Relaxed structures from a DFT study of these cases:
- tricarbonyl(1,3-cyclohexadiene)ruthenium adsorbed on a full inhibitor layer of acetic acid (bound by AcOH → C2H3O2* + ½ H2; 5.6 per nm²) on bare TiN(100)
- the reaction Ru(chd)(CO)3 → Ru(chd)(CO)2* + CO* (Ru(chd)(CO)3 = tricarbonyl(1,3-cyclohexadiene)ruthenium) at a full inhibitor layer of acetic acid (bound by AcOH → C2H3O2* + ½ H2; 5.6 per nm²) on bare TiN(100)
- the reaction Ru(chd)(CO)3 → C9H7O3Ru* + H* (by C-H scission, on the surface's metal atoms; Ru(chd)(CO)3 = tricarbonyl(1,3-cyclohexadiene)ruthenium) at a full inhibitor layer of acetic acid (bound by AcOH → C2H3O2* + ½ H2; 5.6 per nm²) on bare TiN(100)
- the reaction [C2H3O2]* + Ru(chd)(CO)3 → [C2H3O2]Ru(chd)(CO)2* + CO (Ru(chd)(CO)3 = tricarbonyl(1,3-cyclohexadiene)ruthenium) at a full inhibitor layer of acetic acid (bound by AcOH → C2H3O2* + ½ H2; 5.6 per nm²) on bare TiN(100)
- tricarbonyl(1,3-cyclohexadiene)ruthenium adsorbed on a full inhibitor layer of acetic acid (bound by AcOH → C2H3O2* + ½ H2; 5.6 per nm²), less one molecule per cell, on bare TiN(100)
- the reaction Ru(chd)(CO)3 → Ru(chd)(CO)2* + CO* (Ru(chd)(CO)3 = tricarbonyl(1,3-cyclohexadiene)ruthenium) at a full inhibitor layer of acetic acid (bound by AcOH → C2H3O2* + ½ H2; 5.6 per nm²), less one molecule per cell, on bare TiN(100)
- the reaction [C2H3O2]* + Ru(chd)(CO)3 → [C2H3O2]Ru(chd)(CO)2* + CO (Ru(chd)(CO)3 = tricarbonyl(1,3-cyclohexadiene)ruthenium) at a full inhibitor layer of acetic acid (bound by AcOH → C2H3O2* + ½ H2; 5.6 per nm²), less one molecule per cell, on bare TiN(100)

They can include metastable forms and reference structures, such as a clean host or a free molecule. Learned potentials proposed many of the starting structures, and made any amorphous part.

A slab (C27H35N80O21RuTi80), relaxed in r2SCAN+rVV10 with the first 80 atoms held:
244
Lattice="13.3585 0 0 0 13.3585 0 0 0 27.5" pbc="T T F"
N 0 0 6
N 6.679 0 6
Ti 4.676 0.668 6
Ti 11.355 0.668 6
N 2.672 1.336 6
N 9.351 1.336 6
Ti 0.668 2.004 6
Ti 7.347 2.004 6
N 5.343 2.672 6
N 12.023 2.672 6
Ti 3.34 3.34 6
Ti 10.019 3.34 6
N 1.336 4.008 6
N 8.015 4.008 6
Ti 6.011 4.676 6
Ti 12.691 4.676 6
N 4.008 5.343 6
N 10.687 5.343 6
Ti 2.004 6.011 6
Ti 8.683 6.011 6
N 0 6.679 6
N 6.679 6.679 6
Ti 4.676 7.347 6
Ti 11.355 7.347 6
N 2.672 8.015 6
N 9.351 8.015 6
Ti 0.668 8.683 6
Ti 7.347 8.683 6
N 5.343 9.351 6
N 12.023 9.351 6
Ti 3.34 10.019 6
Ti 10.019 10.019 6
N 1.336 10.687 6
N 8.015 10.687 6
Ti 6.011 11.355 6
Ti 12.691 11.355 6
N 4.008 12.023 6
N 10.687 12.023 6
Ti 2.004 12.691 6
Ti 8.683 12.691 6
Ti 0 0 8.112
Ti 6.679 0 8.112
N 4.676 0.668 8.112
N 11.355 0.668 8.112
Ti 2.672 1.336 8.112
Ti 9.351 1.336 8.112
N 0.668 2.004 8.112
N 7.347 2.004 8.112
Ti 5.343 2.672 8.112
Ti 12.023 2.672 8.112
N 3.34 3.34 8.112
N 10.019 3.34 8.112
Ti 1.336 4.008 8.112
Ti 8.015 4.008 8.112
N 6.011 4.676 8.112
N 12.691 4.676 8.112
Ti 4.008 5.343 8.112
Ti 10.687 5.343 8.112
N 2.004 6.011 8.112
N 8.683 6.011 8.112
Ti 0 6.679 8.112
Ti 6.679 6.679 8.112
N 4.676 7.347 8.112
N 11.355 7.347 8.112
Ti 2.672 8.015 8.112
Ti 9.351 8.015 8.112
N 0.668 8.683 8.112
N 7.347 8.683 8.112
Ti 5.343 9.351 8.112
Ti 12.023 9.351 8.112
N 3.34 10.019 8.112
N 10.019 10.019 8.112
Ti 1.336 10.687 8.112
Ti 8.015 10.687 8.112
N 6.011 11.355 8.112
N 12.691 11.355 8.112
Ti 4.008 12.023 8.112
Ti 10.687 12.023 8.112
N 2.004 12.691 8.112
N 8.683 12.691 8.112
Ti 11.368 0.647 10.243
Ti 4.673 0.67 10.221
N 9.355 1.331 10.239
Ti 0.672 2.004 10.23
Ti 7.338 1.999 10.213
N 5.343 2.673 10.246
N 12.022 2.671 10.243
Ti 3.343 3.348 10.223
Ti 10.017 3.36 10.233
Ti 6.018 4.676 10.211
Ti 12.695 4.686 10.249
Ti 2 6.011 10.228
Ti 8.682 6.003 10.223
Ti 11.359 7.338 10.228
Ti 4.665 7.355 10.223
Ti 0.667 8.686 10.227
Ti 7.346 8.68 10.223
Ti 3.343 10.023 10.231
Ti 10.017 10.018 10.224
Ti 6.011 11.354 10.216
Ti 12.689 11.359 10.221
Ti 2.003 12.7 10.225
Ti 8.678 12.669 10.231
N 0.004 0.001 10.263
N 2.674 1.343 10.254
N 1.335 4.008 10.262
N 8.015 4.001 10.252
N 4.008 5.348 10.253
N 10.689 5.346 10.263
N 0.002 6.682 10.262
N 6.676 6.68 10.251
N 2.667 8.019 10.26
N 9.351 8.009 10.252
N 5.342 9.352 10.256
N 12.021 9.35 10.256
N 1.339 10.691 10.251
N 8.013 10.68 10.254
N 4.007 12.025 10.255
N 10.685 12.018 10.26
N 6.68 13.356 10.252
Ti 9.355 1.316 12.224
N 6.015 4.673 12.243
N 6.011 11.356 12.245
N 4.671 0.702 12.283
N 0.648 1.993 12.305
N 7.364 1.969 12.282
Ti 5.358 2.677 12.349
Ti 12.01 2.674 12.254
N 3.37 3.36 12.292
N 2.018 5.99 12.292
N 8.652 5.99 12.295
N 4.66 7.376 12.288
N 11.377 7.361 12.295
N 7.353 8.648 12.284
N 0.655 8.716 12.298
N 9.989 9.998 12.287
N 12.69 11.359 12.253
N 2.037 12.713 12.284
N 11.353 0.665 12.392
Ti 2.676 1.359 12.362
N 10.013 3.33 12.36
Ti 1.341 4.001 12.375
Ti 8.017 3.989 12.362
N 12.689 4.673 12.382
Ti 4.015 5.348 12.357
Ti 10.681 5.354 12.381
Ti 0.006 6.68 12.382
Ti 6.673 6.665 12.356
Ti 2.662 8.032 12.377
Ti 9.341 8.002 12.355
Ti 5.342 9.354 12.367
Ti 12.022 9.358 12.364
N 3.344 10.027 12.358
Ti 1.342 10.694 12.352
Ti 8.012 10.676 12.367
Ti 4.013 12.04 12.365
Ti 10.686 12.017 12.379
N 8.681 12.686 12.368
Ti 0 13.352 12.384
Ti 6.679 13.352 12.363
O 2.612 1.705 14.404
O 5.671 2.821 14.382
O 1.572 3.7 14.403
O 7.716 3.758 14.388
O 4.32 5.546 14.385
O 10.477 5.717 14.4
O 6.336 6.541 14.38
O 0.33 6.844 14.394
O 9.442 7.711 14.38
O 2.34 7.854 14.394
O 5.687 9.495 14.384
O 11.811 9.642 14.379
O 7.713 10.468 14.38
O 1.262 11.002 14.356
O 10.788 11.642 14.41
O 4.306 12.268 14.383
O 0.301 13.03 14.413
O 6.332 13.241 14.384
H 12.089 2.603 14.568
C 0.939 12.073 14.942
C 2.21 2.762 14.966
C 6.71 3.245 14.963
H 10.568 3.432 14.98
C 5.283 6.139 14.953
C 9.923 6.701 14.969
C 1.345 7.33 14.972
C 6.721 9.939 14.96
C 11.176 10.57 14.958
C 5.277 12.841 14.957
H 10.135 1.011 15.369
C 11.384 2.846 15.394
C 10.893 1.532 15.95
H 13.086 4.044 15.999
C 2.569 2.959 16.411
H 3.551 3.442 16.414
C 12.165 3.645 16.44
C 5.145 6.427 16.42
H 9.934 9.7 16.391
C 10.816 10.346 16.398
C 1.356 12.196 16.381
C 5.152 13.094 16.43
H 4.607 0.678 16.538
C 6.784 3.121 16.456
C 9.842 6.664 16.467
C 1.387 7.241 16.47
H 4.622 7.385 16.5
C 6.793 9.812 16.454
H 11.895 12.984 16.455
C 11.863 0.696 16.592
H 2.15 11.483 16.588
H 1.69 13.214 16.574
H 7.51 2.339 16.694
H 1.915 6.318 16.727
H 7.298 8.867 16.675
H 11.582 4.51 16.757
H 9.521 5.677 16.793
H 9.163 7.426 16.842
H 2.652 2.007 16.934
H 5.82 2.853 16.882
H 1.858 3.615 16.908
H 7.157 4.047 16.89
H 4.541 5.668 16.914
H 6.119 6.523 16.894
H 10.84 6.844 16.874
H 0.381 7.187 16.88
H 1.94 8.08 16.889
H 5.796 9.774 16.888
H 11.616 9.819 16.918
H 7.379 10.623 16.883
H 10.555 11.273 16.901
H 4.569 12.309 16.908
H 6.129 13.198 16.896
H 0.507 11.981 17.034
C 12.726 1.379 17.483
C 12.483 2.779 17.639
H 0.07 0.84 18.107
O 8.418 12.88 18.116
C 9.265 0.296 18.161
Ru 10.652 1.603 18.176
C 9.621 3.177 18.479
H 13.013 3.269 18.451
O 9.059 4.151 18.712
C 11.079 1.293 20.013
O 11.353 1.114 21.112
